Relaxed point defects in SbTm16Te26 (C2)

Each is one defect in a periodic cell, named by the atoms that it adds and removes. Nearby atoms may have rearranged, and its site needn't be the most stable one. Unless it was free, the lattice is the bulk crystal's, which may come from another functional.

One Te vacancy (Sb2Te51Tm32), relaxed in r2SCAN+rVV10:
85
Lattice="4.9153 0 6.955 -4.9225 0 13.9147 3.6883 -27.7522 -0.0012" pbc="T T T"
Te 1.232 -12.803 1.716
Te 1.231 -8.525 1.716
Te 1.27 -4.206 1.757
Tm 2.443 -23.48 3.483
Tm 2.446 -19.207 3.468
Tm 2.454 -14.958 3.467
Tm 2.46 -10.674 3.467
Tm 2.462 -6.417 3.472
Tm 2.656 -2.308 3.661
Te 3.651 -25.632 5.249
Te 3.698 -21.346 5.224
Te 3.684 -17.078 5.235
Te 3.684 -12.804 5.218
Te 0.007 -10.664 5.243
Te 3.693 -8.541 5.222
Te 0.017 -6.378 5.241
Te 0.067 -2.065 5.174
Te 3.771 -4.383 5.342
Tm 1.224 -17.07 6.946
Tm 4.917 -10.677 6.946
Tm 4.853 -23.508 6.988
Tm 1.237 -4.241 6.999
Te 2.435 -23.447 8.643
Te -1.223 -4.268 8.642
Te 6.221 -25.666 8.668
Te 6.139 -21.356 8.651
Te 2.452 -19.195 8.671
Te 6.135 -17.076 8.65
Te 2.453 -14.926 8.67
Te -1.228 -12.8 8.674
Te 2.462 -10.65 8.661
Te -1.222 -8.532 8.677
Te 2.478 -6.374 8.687
Te 2.505 -2.084 8.706
Te -1.27 -0.052 8.674
Tm 0.016 -27.74 10.437
Sb 3.629 -25.803 10.433
Tm 0.042 -23.459 10.373
Tm 3.685 -21.364 10.429
Tm -0.013 -19.185 10.414
Tm 3.677 -17.071 10.422
Tm -0.005 -14.948 10.425
Tm 3.685 -12.792 10.424
Tm 0.001 -10.667 10.427
Tm 3.696 -8.535 10.441
Tm 0.014 -6.382 10.435
Tm -0.041 -2.087 10.446
Tm 3.697 -4.235 10.454
Tm 7.092 -27.714 10.647
Te 1.165 -25.6 12.203
Te 4.911 -23.436 12.201
Te 1.196 -21.329 12.164
Te 4.906 -19.197 12.173
Te 1.221 -17.067 12.197
Te 4.911 -14.929 12.174
Te 1.226 -12.802 12.179
Te -2.458 -10.676 12.2
Te 1.231 -8.532 12.18
Te -2.45 -6.41 12.183
Te 1.234 -4.279 12.205
Te -2.503 -2.152 12.216
Te 1.104 -0.034 12.309
Tm 2.454 -23.442 13.884
Tm -1.249 -17.073 13.893
Tm 2.46 -10.669 13.906
Tm -1.22 -4.265 13.907
Te 3.724 -25.607 15.599
Te -0.031 -23.431 15.58
Te 3.67 -21.323 15.628
Te -0.022 -19.193 15.616
Te 3.67 -17.059 15.602
Te -0.012 -14.936 15.625
Te -0.008 -10.667 15.606
Te 0.002 -6.408 15.639
Te -0.007 -2.135 15.638
Tm 1.184 -21.349 17.331
Tm 1.216 -17.075 17.377
Tm 1.221 -12.797 17.374
Tm 1.234 -8.556 17.381
Tm 1.275 -4.289 17.373
Sb 1.37 -25.598 17.477
Te 2.43 -23.545 19.125
Te 2.438 -19.221 19.124
Te 2.443 -14.936 19.127
Te -1.216 -0.009 19.118
